Relaxed structures: Sr2Cu2HfSe5

The amount of Co in Sr2Cu2HfSe5 was varied, by putting it in place of one Cu atom in cells of 30 and 20 atoms. In each cell the atoms and the lattice relaxed.

Sr2Cu2HfSe5 (C2/m), relaxed in HSE06:
{"group": "C2/m", "cell": {"a": 13.527, "b": 4.044, "c": 9.7, "beta": 116.66}, "sites": [["Cu", "4i", 0.0573, 0.5, 0.2926], ["Hf", "2a", 0, 0, 0], ["Se", "2d", 0, 0.5, 0.5], ["Se", "4i", 0.1169, 0.5, 0.9471], ["Se", "4i", 0.1568, 0, 0.2929], ["Sr", "4i", 0.1695, 0, 0.7073]]}

Sr2Cu2HfSe5 (C2/m), relaxed in r2SCANh:
{"group": "C2/m", "cell": {"a": 13.535, "b": 4.035, "c": 9.596, "beta": 116.48}, "sites": [["Cu", "4i", 0.0554, 0.5, 0.2897], ["Hf", "2a", 0, 0, 0], ["Se", "2d", 0, 0.5, 0.5], ["Se", "4i", 0.1173, 0.5, 0.9469], ["Se", "4i", 0.1555, 0, 0.2966], ["Sr", "4i", 0.1708, 0, 0.7046]]}

Co substituting for Cu in Sr2Cu2HfSe5 (C2/m), 16.7% Co, spin-polarized, relaxed in HSE06:
30
Lattice="6.7887 -6.0525 -0.0381 6.7887 6.0525 -0.0381 -4.3103 0 8.675" pbc="T T T"
Hf 13.551 0 -0.058
Se 4.989 -4.035 0.429
Se 4.989 4.035 0.429
Se 4.971 0 0.452
Cu 6.313 -4.067 2.5
Sr 3.238 -2.036 2.471
Se 7.64 -2.025 2.486
Se 0.901 0 2.521
Cu 6.312 0 2.533
Sr 9.98 0 2.535
Sr 3.238 2.036 2.471
Se 7.64 2.025 2.486
Cu 6.313 4.067 2.5
Se 4.639 -4.021 4.303
Se 4.609 0 4.322
Se 4.639 4.021 4.303
Se 8.426 0 6.049
Cu 2.95 -4.002 6.087
Se 1.576 -1.997 6.104
Sr 6.078 -2.02 6.088
Co 2.961 0 6.146
Se 1.576 1.997 6.104
Sr 6.078 2.02 6.088
Cu 2.95 4.002 6.087
Sr -0.809 0 6.17
Se 4.282 -4.018 8.153
Se 4.335 0 8.184
Se 4.282 4.018 8.153
Hf 2.498 -1.971 8.592
Hf 2.498 1.971 8.592

Co substituting for Cu in Sr2Cu2HfSe5 (C2/m), 16.7% Co, spin-polarized, relaxed in PBEsol:
30
Lattice="6.7273 -5.9346 0.0722 6.7273 5.9346 0.0722 -4.1325 0 8.3143" pbc="T T T"
Hf 13.433 0 0.154
Se 4.903 -3.939 0.472
Se 4.84 0 0.544
Se 4.903 3.939 0.472
Cu 6.278 -3.964 2.411
Cu 6.278 3.964 2.411
Sr 3.183 -1.992 2.495
Se 0.857 0 2.542
Cu 6.246 0 2.481
Sr 3.183 1.992 2.495
Se 7.569 -1.967 2.615
Sr 9.932 0 2.621
Se 7.569 1.967 2.615
Se 4.664 -3.931 4.231
Se 4.664 3.931 4.231
Se 4.624 0 4.306
Se 1.735 -1.902 5.815
Se 1.735 1.902 5.815
Sr -0.684 0 5.913
Se 8.501 0 5.881
Cu 3.023 -3.905 6.024
Sr 6.176 -1.995 5.951
Sr 6.176 1.995 5.951
Cu 3.023 3.905 6.024
Co 3.079 0 6.106
Se 4.424 -3.93 7.953
Se 4.52 0 7.966
Se 4.424 3.93 7.953
Hf 2.617 -1.885 8.331
Hf 2.617 1.885 8.331

Co substituting for Cu in Sr2Cu2HfSe5 (C2/m), 16.7% Co, spin-polarized, relaxed in r2SCAN:
30
Lattice="6.8019 -6.027 0.0193 6.8019 6.027 0.0193 -4.2461 0 8.5369" pbc="T T T"
Hf 13.58 0 0.059
Se 4.989 -4.014 0.466
Se 4.956 0 0.502
Se 4.989 4.014 0.466
Cu 6.326 -4.046 2.473
Sr 3.221 -2.027 2.499
Se 0.873 0 2.547
Cu 6.317 0 2.509
Sr 3.221 2.027 2.499
Cu 6.326 4.046 2.473
Se 7.634 -2.012 2.568
Sr 9.996 0 2.616
Se 7.634 2.012 2.568
Se 4.684 -4 4.29
Se 4.652 0 4.322
Se 4.684 4 4.29
Se 1.683 -1.973 5.996
Sr 6.185 -2.017 6.037
Se 8.536 0 6.004
Se 1.683 1.973 5.996
Sr 6.185 2.017 6.037
Cu 3.022 -3.98 6.087
Sr -0.731 0 6.063
Co 3.049 0 6.148
Cu 3.022 3.98 6.087
Se 4.372 -3.998 8.088
Se 4.439 0 8.117
Se 4.372 3.998 8.088
Hf 2.574 -1.949 8.511
Hf 2.574 1.949 8.511

Co substituting for Cu in Sr2Cu2HfSe5 (C2/m), 16.7% Co, spin-polarized, relaxed in r2SCANh:
30
Lattice="6.7926 -6.0355 -0.0067 6.7926 6.0355 -0.0067 -4.2731 0 8.5784" pbc="T T T"
Hf 13.56 0 0.007
Se 4.987 -4.022 0.45
Se 4.987 4.022 0.45
Se 4.962 0 0.477
Cu 6.314 -4.055 2.482
Sr 3.22 -2.031 2.483
Se 7.625 -2.018 2.531
Se 0.878 0 2.536
Cu 6.31 0 2.512
Sr 3.22 2.031 2.483
Se 7.625 2.018 2.531
Cu 6.314 4.055 2.482
Sr 9.974 0 2.579
Se 4.662 -4.009 4.285
Se 4.632 0 4.307
Se 4.662 4.009 4.285
Se 1.639 -1.989 6.025
Sr 6.14 -2.016 6.039
Se 8.488 0 6.005
Se 1.639 1.989 6.025
Sr 6.14 2.016 6.039
Cu 2.993 -3.991 6.07
Sr -0.754 0 6.091
Co 3.008 0 6.13
Cu 2.993 3.991 6.07
Se 4.327 -4.005 8.098
Se 4.387 0 8.131
Se 4.327 4.005 8.098
Hf 2.538 -1.96 8.527
Hf 2.538 1.96 8.527

Co substituting for Cu in Sr2Cu2HfSe5 (C2/m), 25% Co, spin-polarized, relaxed in HSE06:
20
Lattice="-6.797 2.0166 0.0389 -0.001 8.0631 -0.0003 -2.4809 -2.0151 -8.6306" pbc="T T T"
Se -4.306 4.028 -8.162
Se -4.268 0.003 -8.143
Sr -6.047 2.015 -6.126
Se -8.402 4.03 -6.082
Cu -2.952 4.028 -6.103
Sr -6.054 6.049 -6.07
Se -8.413 8.066 -6.067
Cu -2.956 0.005 -6.044
Se -4.634 4.018 -4.304
Se -4.659 8.078 -4.259
Se -0.88 4.028 -2.55
Se -0.905 0.008 -2.534
Sr -3.23 2.035 -2.455
Cu -6.32 4.025 -2.519
Sr -3.218 6.031 -2.509
Co -6.331 8.079 -2.455
Se -4.991 4.029 -0.455
Se -4.953 8.066 -0.418
Hf -6.794 6.081 0.004
Hf -6.792 10.039 0.001

Co substituting for Cu in Sr2Cu2HfSe5 (C2/m), 25% Co, spin-polarized, relaxed in PBEsol:
20
Lattice="-6.7376 1.9742 -0.0825 -0.0008 7.8943 0.0023 -2.6126 -1.9757 -8.3663" pbc="T T T"
Se -4.418 0.004 -7.934
Se -4.511 3.947 -7.94
Cu -3.063 3.941 -6.054
Sr -6.155 1.972 -5.973
Cu -3.083 -0.005 -5.947
Se -8.499 3.945 -5.915
Sr -6.153 5.916 -5.904
Se -8.504 7.89 -5.913
Se -4.665 3.924 -4.225
Se -4.711 7.913 -4.139
Se -0.862 -0.045 -2.579
Se -0.836 3.988 -2.589
Sr -3.17 1.995 -2.464
Cu -6.32 3.936 -2.451
Sr -3.207 5.897 -2.496
Co -6.274 7.902 -2.36
Se -4.915 3.95 -0.525
Se -4.83 7.904 -0.501
Hf -6.727 5.998 -0.137
Hf -6.732 9.8 -0.133

Co substituting for Cu in Sr2Cu2HfSe5 (C2/m), 25% Co, spin-polarized, relaxed in r2SCAN:
20
Lattice="-6.8115 2.0067 -0.0225 -0.0005 8.0252 -0.0005 -2.5638 -2.0056 -8.5454" pbc="T T T"
Se -4.364 0.004 -8.077
Se -4.418 4.011 -8.089
Sr -6.155 2.008 -6.079
Cu -3.036 4.01 -6.111
Cu -3.045 0.002 -6.041
Se -8.524 4.012 -6.029
Sr -6.159 6.017 -6.017
Se -8.53 8.026 -6.02
Se -4.682 3.997 -4.291
Se -4.71 8.042 -4.239
Se -0.877 -0.006 -2.562
Se -0.852 4.021 -2.575
Sr -3.212 2.028 -2.482
Cu -6.342 4.005 -2.498
Sr -3.213 6 -2.533
Co -6.337 8.037 -2.435
Se -4.994 4.011 -0.499
Se -4.94 8.028 -0.467
Hf -6.807 6.066 -0.057
Hf -6.808 9.983 -0.061

Co substituting for Cu in Sr2Cu2HfSe5 (C2/m), 25% Co, spin-polarized, relaxed in r2SCANh:
20
Lattice="-6.803 2.0101 0.0069 -0.0008 8.0379 -0.0009 -2.5232 -2.0082 -8.5653" pbc="T T T"
Se -4.318 0.004 -8.089
Se -4.36 4.017 -8.103
Sr -6.11 2.01 -6.079
Cu -2.999 4.017 -6.09
Cu -3.004 0.004 -6.033
Se -8.471 4.019 -6.033
Sr -6.116 6.029 -6.021
Se -8.48 8.04 -6.022
Se -4.658 4.005 -4.287
Se -4.68 8.053 -4.243
Se -0.859 4.018 -2.562
Se -0.884 0.005 -2.549
Sr -3.212 2.029 -2.471
Cu -6.323 4.014 -2.502
Sr -3.202 6.012 -2.526
Co -6.33 8.053 -2.441
Se -4.994 4.016 -0.475
Se -4.951 8.039 -0.438
Hf -6.8 6.066 -0.027
Hf -6.8 10.004 -0.032
